Relaxed structures from a DFT study of interstitial H in amorphous InGaZnO4 (cooled at 270 K/ps)

They can include metastable forms and reference structures, such as a clean host or a free molecule. Learned potentials proposed many of the starting structures, and made any amorphous part.

A periodic cell (24 Ga, 1 H, 24 In, 96 O and 24 Zn atoms, charge +1), relaxed in r2SCAN:
169
Lattice="12.8965 0 0 0 12.8965 0 0 0 12.8965" pbc="T T T"
O 12.346 7.119 0
In 8.682 0.379 0.108
O 0.561 0.576 0.065
In 6.263 8.216 0.051
In 0.005 2.577 0.209
O 0.639 4.658 0.155
O 2.48 9.104 0.214
O 6.234 2.43 0.332
In 0.426 8.933 0.259
Zn 5.477 4.382 0.41
O 6.86 5.815 0.649
In 3.407 11.04 0.605
Ga 3.102 7.442 0.713
O 10.563 9.517 0.769
Zn 8.668 9.962 0.815
O 5.225 10.112 0.877
Ga 0.26 11.949 0.94
O 9.928 6.026 1.084
In 11.932 5.405 1.254
O 8.946 2.016 1.365
O 4.777 7.51 1.371
O 4.414 0.021 1.523
Zn 3.381 1.854 1.496
In 6.321 11.717 1.646
O 11.588 3.373 1.652
O 4.133 3.892 1.675
In 2.186 4.661 1.669
O 7.474 8.725 1.651
O 8.523 11.743 1.658
O 1.522 2.584 1.792
O 1.804 11.429 1.792
O 1.818 6.719 1.877
In 7.07 2.327 2.198
O 11.888 11.697 2.192
O 12.86 9.063 2.443
Ga 10.277 2.534 2.52
Zn 6.609 5.893 2.519
Ga 11.137 9.94 2.587
Zn 4.867 9.04 2.652
Zn 10.013 6.81 2.941
O 6.842 0.446 3.024
Zn 1.476 10.181 3.202
O 11.895 6.11 3.255
Zn 0.582 7.355 3.256
O 10.536 0.905 3.411
O 6.73 3.868 3.461
Zn 7.936 8.476 3.458
O 9.99 8.674 3.453
O 3.14 9.223 3.529
O 3.531 1.941 3.606
O 5.054 5.905 3.632
O 8.207 6.438 3.559
O 5.375 11.098 3.562
In 8.756 12.402 3.729
O 2.19 4.423 3.809
In 4.752 0.212 3.855
In 1.337 2.301 3.893
In 4.542 3.876 3.879
O 9.726 3.516 4.012
Ga 11.874 12.53 3.959
O 0.771 0.188 4.054
O 10.601 11.124 4.142
O 6.026 8.547 4.381
O 8.004 10.461 4.38
O 12.367 2.974 4.696
Zn 11.618 4.786 4.683
In 8.23 4.776 4.878
Ga 6.277 10.326 4.984
Ga 5.612 6.862 5.072
O 1.355 7.644 5.091
O 0.838 10.482 5.11
Ga 3.058 8.636 5.221
O 5.559 1.7 5.264
O 8.571 0.84 5.409
In 10.418 1.897 5.393
In 2.286 5.5 5.549
In 9.698 9.755 5.486
Ga 1.564 12.208 5.486
O 3.396 12.607 5.474
O 11.614 0.177 5.841
O 3.888 7.058 5.783
Zn 3.712 1.95 5.953
O 3.934 4.041 5.991
O 10.2 5.47 5.97
O 6.86 5.961 6.029
O 11.481 8.592 5.95
O 1.657 2.216 6.08
Ga 0.36 8.95 6.068
Ga 7.135 1.699 6.202
O 0.222 5.06 6.293
O 8.938 8.05 6.538
Ga 0.065 3.164 6.571
O 7.931 3.404 6.635
O 6.045 11.059 6.598
Ga 10.534 7.147 6.679
O 3.193 9.71 6.692
Zn 4.162 11.435 6.902
O 11.13 2.898 7.051
O 9.279 11.079 7.052
O 1.325 12.454 7.277
In 10.985 12.07 7.493
Zn 6.771 4.735 7.61
O 2.495 5.577 7.671
Zn 4.332 6.764 7.692
O 5.944 7.885 7.743
Zn 7.51 11.735 7.686
O 6.739 0.838 7.776
Ga 7.726 7.39 7.757
O 0.808 8.319 7.806
Zn 1.875 1.311 7.949
Ga 3.707 4.057 7.941
In 9.788 4.287 7.876
O 3.781 2.122 8.025
In 0.476 6.191 8.075
O 11.36 6.956 8.329
O 8.337 5.709 8.352
Zn 2.641 8.86 8.364
O 0.595 2.856 8.464
O 5.148 5.081 8.498
O 12.257 10.694 8.495
O 4.157 12.383 8.671
Ga 5.214 1.02 8.761
Ga 0.958 11.55 8.831
O 10.65 0.449 9.094
O 7.756 8.571 9.259
In 12.003 8.756 9.311
O 3.833 7.72 9.351
Ga 5.772 8.505 9.537
O 2.231 10.409 9.512
O 10.525 3.467 9.625
O 7.891 11.863 9.571
O 0.875 0.273 9.727
In 12.047 1.851 9.835
O 3.093 4.123 9.835
Ga 1.294 3.87 9.925
O 0.459 5.466 10.011
Ga 3.842 11.18 10.038
Ga 9.199 0.049 10.157
O 5.359 10.2 10.193
O 5.511 1.666 10.451
In 4.323 6.001 10.626
H 1.363 8.902 10.604
Ga 8.751 8.629 10.734
O 10.529 9.199 10.709
O 0.588 8.352 10.813
Zn 4.109 2.973 11
Zn 6.882 11.156 11.049
O 8.531 1.571 11.088
O 0.9 2.556 11.108
O 5.822 7.436 11.088
Ga 9.767 3.025 11.231
Zn 6.91 2.899 11.366
O 5.396 4.37 11.401
In 1.958 0.664 11.466
O 3.425 12.018 11.626
Zn 0.919 6.264 11.721
O 9.829 12.153 11.731
O 11.224 2.126 11.843
O 8.48 4.121 11.846
O 9.018 7.122 11.752
O 7.761 9.64 11.96
Zn 10.972 10.686 11.962
O 2.868 6.27 12.168
Zn 5.188 0.817 12.444
O 3.441 1.814 12.379
O 12.834 10.786 12.418
O 6.715 12.479 12.535
Ga 8.507 5.68 12.765
Zn 10.507 7.734 12.798

A periodic cell (24 Ga, 1 H, 24 In, 96 O and 24 Zn atoms, charge +1), relaxed in HSE06:
169
Lattice="12.8965 0 0 0 12.8965 0 0 0 12.8965" pbc="T T T"
O 12.359 7.12 0.006
In 6.247 8.242 0.047
In 8.662 0.369 0.116
O 0.556 0.581 0.074
In 0.002 2.575 0.206
O 0.632 4.65 0.177
O 2.467 9.103 0.228
O 6.232 2.445 0.338
In 0.425 8.937 0.254
Zn 5.465 4.387 0.41
In 3.404 11.037 0.599
O 6.872 5.784 0.654
Ga 3.091 7.434 0.694
O 10.546 9.515 0.779
Zn 8.647 9.955 0.843
O 5.219 10.128 0.898
Ga 0.267 11.952 0.953
O 9.935 6.029 1.071
In 11.918 5.392 1.246
O 4.767 7.521 1.335
O 8.933 1.989 1.377
O 4.408 0.033 1.531
Zn 3.37 1.856 1.498
O 11.562 3.363 1.623
O 7.464 8.688 1.648
O 4.107 3.896 1.671
In 2.166 4.648 1.694
In 6.295 11.744 1.657
O 8.489 11.741 1.668
O 1.508 2.581 1.816
O 1.815 11.429 1.787
O 1.833 6.699 1.87
In 7.066 2.327 2.196
O 11.908 11.688 2.211
O 12.865 9.058 2.434
Ga 10.272 2.522 2.516
Zn 6.644 5.888 2.52
Zn 4.867 9.022 2.65
Ga 11.145 9.936 2.588
Zn 10.025 6.809 2.94
O 6.839 0.46 3.022
O 11.901 6.092 3.238
Zn 0.588 7.344 3.239
Zn 1.489 10.171 3.193
O 10.537 0.898 3.41
O 6.717 3.851 3.459
Zn 7.944 8.472 3.459
O 9.995 8.673 3.452
O 3.152 9.219 3.539
O 3.542 1.956 3.63
O 5.068 5.912 3.607
O 8.23 6.421 3.566
O 5.391 11.125 3.577
In 8.748 12.399 3.728
O 2.192 4.429 3.822
In 4.758 0.223 3.875
In 1.341 2.292 3.911
In 4.527 3.904 3.861
O 9.718 3.499 4.008
Ga 11.869 12.524 3.97
O 0.763 0.189 4.082
O 10.593 11.12 4.134
O 6.034 8.549 4.378
O 8.016 10.459 4.389
O 12.375 2.978 4.691
Zn 11.619 4.786 4.691
In 8.224 4.757 4.868
Ga 6.287 10.327 4.979
Ga 5.614 6.859 5.052
O 1.362 7.636 5.082
O 0.858 10.466 5.113
Ga 3.06 8.629 5.226
O 5.571 1.665 5.288
O 8.576 0.839 5.397
In 10.42 1.887 5.382
In 9.707 9.759 5.489
Ga 1.573 12.192 5.49
O 3.396 12.594 5.471
In 2.288 5.494 5.56
O 11.588 0.164 5.846
O 3.897 7.051 5.776
Zn 3.727 1.976 5.945
O 11.482 8.588 5.942
O 3.941 4.051 5.982
O 10.204 5.475 5.971
O 6.848 5.933 5.99
O 1.656 2.239 6.087
Ga 0.361 8.934 6.057
Ga 7.147 1.687 6.209
O 0.226 5.063 6.308
Ga 0.057 3.172 6.569
O 7.94 3.4 6.631
O 8.95 8.061 6.556
O 6.06 11.045 6.599
Ga 10.537 7.147 6.684
O 3.213 9.698 6.69
Zn 4.18 11.432 6.899
O 11.121 2.905 7.02
O 9.298 11.075 7.052
O 1.32 12.456 7.276
In 10.984 12.072 7.506
Zn 6.773 4.762 7.592
O 2.491 5.571 7.664
Zn 4.359 6.754 7.682
Zn 7.521 11.724 7.696
O 6.751 0.843 7.789
In 9.765 4.263 7.85
Ga 7.757 7.413 7.793
O 5.973 7.867 7.762
O 0.812 8.316 7.792
Zn 1.872 1.316 7.934
Ga 3.706 4.059 7.938
O 3.787 2.124 8.018
In 0.48 6.201 8.078
O 8.351 5.715 8.329
O 11.379 6.989 8.326
Zn 2.638 8.865 8.363
O 0.575 2.846 8.466
O 5.147 5.071 8.494
O 12.258 10.703 8.502
O 4.175 12.384 8.677
Ga 5.219 1.027 8.758
Ga 0.96 11.559 8.831
O 10.662 0.437 9.111
O 3.845 7.713 9.332
O 7.758 8.58 9.286
In 11.995 8.774 9.307
Ga 5.768 8.505 9.543
O 2.234 10.418 9.503
O 10.498 3.443 9.588
O 7.909 11.865 9.583
O 0.885 0.274 9.734
In 12.046 1.852 9.833
O 3.083 4.116 9.821
Ga 1.29 3.86 9.915
O 0.463 5.459 9.998
Ga 3.838 11.187 10.039
Ga 9.209 0.052 10.175
O 5.35 10.201 10.195
O 5.513 1.682 10.445
In 4.318 6.013 10.621
H 1.34 8.928 10.592
O 10.525 9.212 10.705
O 0.568 8.381 10.798
Ga 8.755 8.641 10.756
Zn 4.105 2.977 10.994
Zn 6.882 11.157 11.049
O 8.537 1.569 11.101
O 0.901 2.557 11.109
O 5.805 7.45 11.099
Ga 9.763 3.025 11.206
Zn 6.908 2.916 11.369
O 5.37 4.387 11.402
In 1.946 0.662 11.475
O 3.392 12.002 11.629
Zn 0.906 6.249 11.719
O 11.239 2.162 11.814
O 8.49 4.13 11.827
O 9.025 7.127 11.753
O 9.831 12.169 11.755
O 7.754 9.644 11.974
Zn 10.962 10.685 11.975
O 2.853 6.296 12.132
Zn 5.19 0.839 12.447
O 3.433 1.805 12.367
O 12.821 10.785 12.445
O 6.705 12.485 12.544
Ga 8.507 5.684 12.754
Zn 10.515 7.73 12.803

A periodic cell (24 Ga, 24 In, 96 O and 24 Zn atoms), relaxed in r2SCAN:
168
Lattice="12.8965 0 0 0 12.8965 0 0 0 12.8965" pbc="T T T"
In 8.691 0.38 0.101
O 0.615 0.56 0.06
O 0.623 4.656 0.139
O 12.281 7.093 0.062
In 6.287 8.168 0.054
In 0.426 8.896 0.127
In 0.012 2.558 0.199
O 6.217 2.413 0.339
Zn 5.47 4.388 0.414
Ga 3.111 7.413 0.547
In 3.433 11.025 0.519
O 6.858 5.821 0.688
O 10.519 9.534 0.744
Zn 8.63 9.968 0.81
O 5.228 10.096 0.844
Ga 0.218 11.911 0.857
O 9.892 6 1.14
In 11.902 5.375 1.258
O 4.733 7.507 1.316
O 8.94 2.002 1.378
Zn 3.377 1.879 1.473
O 4.383 12.89 1.504
O 11.575 3.347 1.637
O 1.765 11.279 1.629
In 6.306 11.716 1.636
O 4.113 3.94 1.669
In 2.161 4.691 1.666
O 7.437 8.743 1.675
O 8.517 11.749 1.653
O 1.504 2.607 1.785
O 1.824 6.775 1.761
In 7.059 2.323 2.201
O 11.892 11.708 2.165
O 12.844 9.063 2.349
Ga 10.266 2.537 2.54
Zn 6.622 5.866 2.572
Zn 4.874 9.018 2.622
Ga 11.128 9.95 2.55
O 6.816 0.439 3.016
Zn 10.033 6.799 3.001
O 11.92 6.103 3.248
Zn 0.584 7.375 3.181
Zn 1.402 10.203 3.16
O 10.522 0.917 3.432
O 6.715 3.879 3.444
O 9.993 8.685 3.437
O 3.084 9.226 3.377
O 3.511 1.946 3.55
Zn 7.928 8.463 3.478
O 5.357 11.08 3.534
O 8.214 6.442 3.594
O 5.081 5.926 3.704
In 8.744 12.424 3.719
In 4.703 0.193 3.83
O 2.189 4.46 3.8
In 1.332 2.298 3.881
In 4.528 3.892 3.86
O 0.767 0.157 4.034
O 9.708 3.518 4.016
Ga 11.855 12.562 3.957
O 10.607 11.142 4.122
O 6.003 8.546 4.392
O 7.995 10.476 4.359
O 12.362 2.956 4.695
Zn 11.659 4.799 4.708
In 8.237 4.805 4.936
O 1.309 7.663 5.03
Ga 6.263 10.328 4.965
Ga 2.99 8.683 5.077
O 0.872 10.445 5.105
O 5.498 1.667 5.223
Ga 5.559 6.884 5.179
O 8.543 0.859 5.386
O 3.381 12.543 5.438
In 10.371 1.952 5.453
In 9.681 9.809 5.485
Ga 1.557 12.189 5.482
In 2.32 5.534 5.561
O 3.815 7.129 5.768
O 11.597 0.228 5.859
O 10.194 5.543 5.877
Zn 3.711 2.002 5.967
O 1.67 2.179 6.047
O 3.957 4.074 5.97
O 11.453 8.657 5.971
Ga 7.082 1.72 6.142
O 6.889 6.093 6.133
Ga 0.36 8.93 6.106
O 0.255 5.042 6.26
O 7.788 3.417 6.507
O 8.891 8.112 6.524
Ga 0.082 3.151 6.561
Ga 10.488 7.208 6.621
O 3.289 9.608 6.623
O 6.057 11.086 6.57
Zn 4.145 11.364 6.87
O 9.299 11.15 7.038
O 11.122 3.053 7.053
O 1.327 12.407 7.28
In 11.049 12.058 7.513
Zn 3.83 7.938 7.625
Zn 7.515 11.796 7.649
O 6.739 0.871 7.739
Zn 6.833 4.68 7.666
O 2.502 5.6 7.677
Ga 7.609 7.357 7.653
O 5.824 7.956 7.794
O 0.687 8.275 7.819
Zn 1.91 1.272 7.94
Ga 3.779 4.185 7.918
O 3.786 2.164 8.004
In 0.512 6.187 8.049
In 10.122 4.645 8.057
O 8.38 5.731 8.33
O 11.27 6.72 8.253
O 0.608 2.792 8.434
O 5.267 4.956 8.627
O 12.278 10.686 8.556
O 4.181 12.402 8.598
Ga 5.211 1.065 8.714
Ga 1.018 11.478 8.85
O 10.659 0.469 9.085
O 7.759 8.504 9.224
In 12.072 8.685 9.332
O 3.775 7.788 9.534
O 7.882 11.888 9.546
Ga 5.829 8.508 9.59
O 2.311 10.43 9.601
O 0.92 0.241 9.717
O 10.636 3.513 9.71
O 3.1 4.11 9.816
In 12.077 1.823 9.852
Ga 1.313 3.838 9.871
O 0.391 5.381 9.953
Ga 3.923 11.233 9.982
Ga 9.197 0.063 10.133
O 5.396 10.205 10.231
O 5.506 1.64 10.437
In 4.429 5.932 10.461
Zn 2.37 8.648 10.497
O 10.514 9.159 10.623
Ga 8.757 8.551 10.698
O 0.553 8.171 10.837
Zn 4.129 2.975 10.969
O 8.541 1.582 11.076
O 0.897 2.547 11.09
O 5.882 7.39 11.094
Zn 6.936 11.149 11.052
Ga 9.8 3.011 11.257
In 1.996 0.671 11.442
Zn 6.913 2.887 11.372
O 5.434 4.344 11.419
O 3.548 12.093 11.593
Zn 0.83 6.218 11.661
O 9.802 12.136 11.704
O 9.024 7.087 11.777
O 11.221 2.046 11.873
O 8.504 4.096 11.882
O 7.787 9.597 11.934
Zn 10.913 10.633 11.886
O 2.864 6.278 11.996
O 12.778 10.758 12.336
Zn 5.174 0.793 12.404
O 3.44 1.85 12.376
O 6.729 12.475 12.531
O 2.531 9.063 12.698
Ga 8.501 5.652 12.799
Zn 10.459 7.719 12.885

A periodic cell (24 Ga, 24 In, 96 O and 24 Zn atoms), relaxed in HSE06:
168
Lattice="12.8965 0 0 0 12.8965 0 0 0 12.8965" pbc="T T T"
Zn 10.47 7.714 -0.001
In 8.672 0.371 0.111
O 0.604 0.562 0.063
O 12.295 7.09 0.063
In 6.277 8.18 0.054
In 0.424 8.895 0.112
In 0.011 2.557 0.2
O 0.618 4.645 0.159
O 6.217 2.427 0.345
Zn 5.464 4.395 0.416
Ga 3.1 7.407 0.535
In 3.433 11.024 0.517
O 6.868 5.803 0.693
O 10.506 9.532 0.752
Zn 8.615 9.962 0.829
O 5.224 10.112 0.861
Ga 0.226 11.912 0.871
O 9.899 6.002 1.131
In 11.892 5.364 1.249
O 4.724 7.519 1.287
O 8.929 1.979 1.39
O 4.381 0.005 1.514
Zn 3.367 1.88 1.478
O 11.551 3.339 1.612
O 1.782 11.297 1.63
In 6.286 11.739 1.645
O 4.09 3.947 1.663
In 2.142 4.677 1.688
O 7.431 8.714 1.671
O 8.488 11.747 1.66
O 1.491 2.601 1.808
O 1.839 6.751 1.759
In 7.057 2.322 2.201
O 11.914 11.696 2.187
O 12.852 9.058 2.336
Ga 10.262 2.526 2.539
Zn 6.65 5.857 2.576
Zn 4.874 9.005 2.621
Ga 11.137 9.945 2.55
O 6.817 0.451 3.012
Zn 10.043 6.796 3.004
Zn 1.415 10.191 3.145
O 11.927 6.085 3.228
Zn 0.588 7.364 3.164
O 10.52 0.91 3.432
O 6.695 3.867 3.436
O 9.998 8.684 3.433
O 3.093 9.218 3.387
Zn 7.937 8.46 3.477
O 5.373 11.102 3.543
O 3.518 1.961 3.57
O 8.23 6.428 3.602
O 5.095 5.935 3.693
In 8.738 12.424 3.718
In 4.702 0.198 3.841
In 4.513 3.922 3.839
O 2.196 4.466 3.811
In 1.336 2.286 3.898
O 9.698 3.5 4.014
Ga 11.847 12.559 3.972
O 0.754 0.158 4.066
O 10.6 11.139 4.118
O 6.009 8.551 4.39
O 8.006 10.478 4.367
O 12.369 2.954 4.691
Zn 11.662 4.798 4.712
In 8.238 4.798 4.939
O 1.31 7.656 5.025
Ga 6.274 10.332 4.959
Ga 2.984 8.675 5.081
O 0.883 10.425 5.104
O 5.501 1.616 5.245
Ga 5.56 6.888 5.17
O 8.547 0.861 5.377
In 10.368 1.948 5.447
O 3.375 12.514 5.418
In 9.686 9.819 5.49
Ga 1.563 12.164 5.484
In 2.326 5.524 5.571
O 3.817 7.124 5.768
O 11.568 0.222 5.871
O 10.187 5.554 5.859
Zn 3.727 2.035 5.956
O 3.978 4.086 5.96
O 11.444 8.654 5.964
Ga 7.085 1.71 6.143
O 1.673 2.208 6.052
O 6.892 6.109 6.123
Ga 0.349 8.914 6.091
O 0.251 5.046 6.258
O 7.756 3.421 6.484
O 8.898 8.128 6.534
Ga 0.074 3.161 6.556
Ga 10.481 7.208 6.616
O 3.302 9.609 6.611
O 6.072 11.071 6.571
Zn 4.165 11.374 6.86
O 11.108 3.078 7.024
O 9.318 11.15 7.043
O 1.331 12.409 7.277
In 11.047 12.064 7.531
Zn 3.868 7.975 7.618
O 6.749 0.876 7.749
Zn 6.825 4.699 7.65
O 2.474 5.555 7.668
Ga 7.621 7.365 7.656
Zn 7.525 11.792 7.659
O 5.844 7.962 7.813
O 0.655 8.261 7.807
Zn 1.906 1.281 7.923
Ga 3.778 4.179 7.92
O 3.793 2.165 7.997
In 0.504 6.181 8.045
In 10.129 4.655 8.055
O 11.266 6.704 8.238
O 8.388 5.729 8.305
O 0.586 2.785 8.433
O 5.259 4.954 8.629
O 12.287 10.697 8.556
O 4.201 12.4 8.605
Ga 5.217 1.068 8.714
Ga 1.027 11.49 8.849
O 10.675 0.46 9.109
O 7.767 8.488 9.243
In 12.077 8.704 9.328
O 3.778 7.78 9.523
Ga 5.842 8.51 9.605
O 2.316 10.434 9.593
O 7.902 11.892 9.559
O 0.939 0.245 9.721
O 10.62 3.5 9.686
O 3.093 4.101 9.812
In 12.079 1.829 9.858
Ga 1.312 3.83 9.861
O 0.395 5.374 9.941
Ga 3.922 11.237 9.985
Ga 9.208 0.068 10.154
O 5.394 10.207 10.234
O 5.507 1.652 10.433
In 4.427 5.937 10.453
Zn 2.367 8.642 10.481
O 10.519 9.17 10.609
Ga 8.769 8.553 10.708
O 0.544 8.183 10.825
Zn 4.127 2.979 10.973
O 8.548 1.582 11.09
O 0.897 2.547 11.088
O 5.867 7.399 11.106
Zn 6.941 11.148 11.054
Ga 9.797 3.012 11.242
Zn 6.911 2.904 11.376
O 5.415 4.358 11.422
In 1.984 0.668 11.453
O 3.52 12.078 11.597
Zn 0.825 6.211 11.653
O 9.803 12.149 11.729
O 9.04 7.088 11.778
O 11.235 2.078 11.853
O 8.514 4.105 11.87
O 7.789 9.593 11.938
Zn 10.905 10.634 11.898
O 2.852 6.307 11.964
Zn 5.177 0.811 12.405
O 3.431 1.839 12.37
O 12.767 10.755 12.364
O 6.721 12.479 12.54
O 2.515 9.063 12.715
Ga 8.503 5.657 12.792

A periodic cell (24 Ga, 1 H, 24 In, 96 O and 24 Zn atoms, charge +1), relaxed in r2SCAN:
169
Lattice="12.8965 0 0 0 12.8965 0 0 0 12.8965" pbc="T T T"
O 0.547 0.571 0.035
O 12.319 7.126 0.023
In 6.256 8.233 0.048
In 0.471 8.917 0.013
In 8.675 0.406 0.103
O 0.619 4.658 0.135
In 12.894 2.573 0.192
O 2.511 9.102 0.183
O 6.234 2.43 0.344
Zn 5.485 4.381 0.425
In 3.414 11.047 0.574
O 6.858 5.811 0.66
Ga 3.092 7.434 0.73
O 10.531 9.537 0.747
Zn 8.646 9.98 0.794
O 5.228 10.118 0.863
Ga 0.245 11.933 0.898
O 9.912 6.026 1.094
In 11.92 5.407 1.25
O 8.94 2.037 1.367
O 4.781 7.505 1.365
O 4.416 0.025 1.505
Zn 3.368 1.861 1.482
O 11.588 3.374 1.644
In 6.321 11.729 1.63
O 8.517 11.761 1.644
O 4.119 3.906 1.666
In 2.164 4.661 1.651
O 7.46 8.746 1.652
O 1.802 11.448 1.747
O 1.505 2.579 1.782
O 1.818 6.711 1.895
In 7.072 2.354 2.212
O 11.871 11.719 2.153
O 12.862 9.085 2.391
Ga 10.271 2.556 2.521
Zn 6.585 5.937 2.523
Ga 11.15 9.943 2.547
Zn 4.887 9.048 2.639
Zn 10.007 6.815 2.948
O 6.84 0.46 3.011
Zn 1.476 10.154 3.116
Zn 0.54 7.386 3.218
O 11.882 6.109 3.254
O 10.523 0.919 3.404
O 10 8.684 3.442
O 3.122 9.178 3.437
O 6.712 3.89 3.476
Zn 7.941 8.495 3.457
O 5.364 11.112 3.543
O 3.521 1.947 3.582
O 8.193 6.459 3.563
O 5.048 5.931 3.657
In 8.754 12.42 3.712
In 4.754 0.233 3.823
O 2.187 4.413 3.797
In 1.33 2.285 3.881
In 4.516 3.9 3.86
Ga 11.861 12.552 3.929
O 0.775 0.127 4.049
O 9.716 3.536 4.011
O 10.629 11.125 4.124
O 6.024 8.575 4.387
O 8.012 10.482 4.352
O 12.357 2.957 4.679
Zn 11.599 4.782 4.68
In 8.211 4.815 4.886
Ga 6.282 10.36 4.961
Ga 5.562 6.905 5.096
O 1.319 7.617 5.093
Ga 2.973 8.654 5.141
O 1.142 10.328 5.21
O 5.545 1.696 5.254
O 8.556 0.861 5.393
In 10.402 1.907 5.396
In 2.262 5.508 5.53
In 9.705 9.781 5.468
Ga 1.594 12.175 5.472
O 3.406 12.638 5.451
O 11.608 0.19 5.828
O 3.829 7.096 5.783
Zn 3.708 1.986 5.938
O 10.167 5.505 5.946
O 3.937 4.066 5.976
O 11.479 8.618 5.985
O 1.657 2.215 6.06
O 6.855 6.082 6.079
Ga 7.123 1.733 6.177
Ga 0.368 8.894 6.168
O 0.202 5.047 6.266
O 8.896 8.099 6.519
O 3.67 9.714 6.53
Ga 0.055 3.154 6.552
O 7.881 3.452 6.6
O 6.119 11.143 6.564
Ga 10.48 7.179 6.678
H 4.41 9.211 6.928
Zn 4.272 11.629 6.881
O 11.108 2.946 7.03
O 9.307 11.111 7.031
O 1.328 12.445 7.25
In 11.026 12.065 7.492
Zn 6.74 4.747 7.614
O 2.46 5.554 7.66
Zn 4.157 6.83 7.734
Ga 7.611 7.393 7.657
O 5.801 7.987 7.73
Zn 7.566 11.795 7.666
O 6.768 0.902 7.777
Zn 1.876 1.301 7.932
Ga 3.709 4.08 7.931
In 9.793 4.358 7.883
O 0.822 8.267 7.882
O 3.79 2.148 8.01
In 0.423 6.159 8.058
O 8.299 5.741 8.329
O 11.3 6.912 8.314
O 0.591 2.836 8.437
O 5.122 5.143 8.486
O 12.275 10.656 8.471
O 4.208 12.445 8.662
Ga 5.247 1.089 8.761
Ga 0.969 11.524 8.803
O 10.659 0.45 9.084
O 7.704 8.519 9.224
In 11.975 8.707 9.338
O 2.305 10.456 9.42
O 3.775 7.661 9.455
O 10.52 3.479 9.605
Zn 2.119 8.541 9.616
Ga 5.756 8.507 9.563
O 7.895 11.885 9.557
O 0.887 0.262 9.691
In 12.046 1.854 9.821
O 3.1 4.115 9.832
Ga 1.305 3.845 9.898
O 0.424 5.409 9.98
Ga 3.874 11.213 9.992
Ga 9.205 0.067 10.151
O 5.363 10.206 10.197
O 5.523 1.691 10.462
In 4.337 5.975 10.667
O 0.591 8.222 10.745
Ga 8.716 8.595 10.697
O 10.473 9.223 10.667
Zn 4.1 2.97 11.009
Zn 6.895 11.167 11.035
O 8.535 1.588 11.079
O 0.899 2.54 11.088
O 5.835 7.429 11.098
Ga 9.768 3.045 11.213
In 1.953 0.65 11.444
Zn 6.917 2.905 11.377
O 5.402 4.356 11.415
O 3.444 12.029 11.597
Zn 0.869 6.254 11.678
O 9.819 12.175 11.729
O 11.22 2.14 11.824
O 8.479 4.131 11.841
O 9.017 7.123 11.754
O 7.751 9.633 11.933
Zn 10.929 10.682 11.94
O 2.842 6.263 12.18
Zn 5.184 0.821 12.445
O 3.429 1.808 12.373
O 12.807 10.799 12.352
O 6.716 12.489 12.519
Ga 8.5 5.684 12.769
Zn 10.486 7.744 12.826
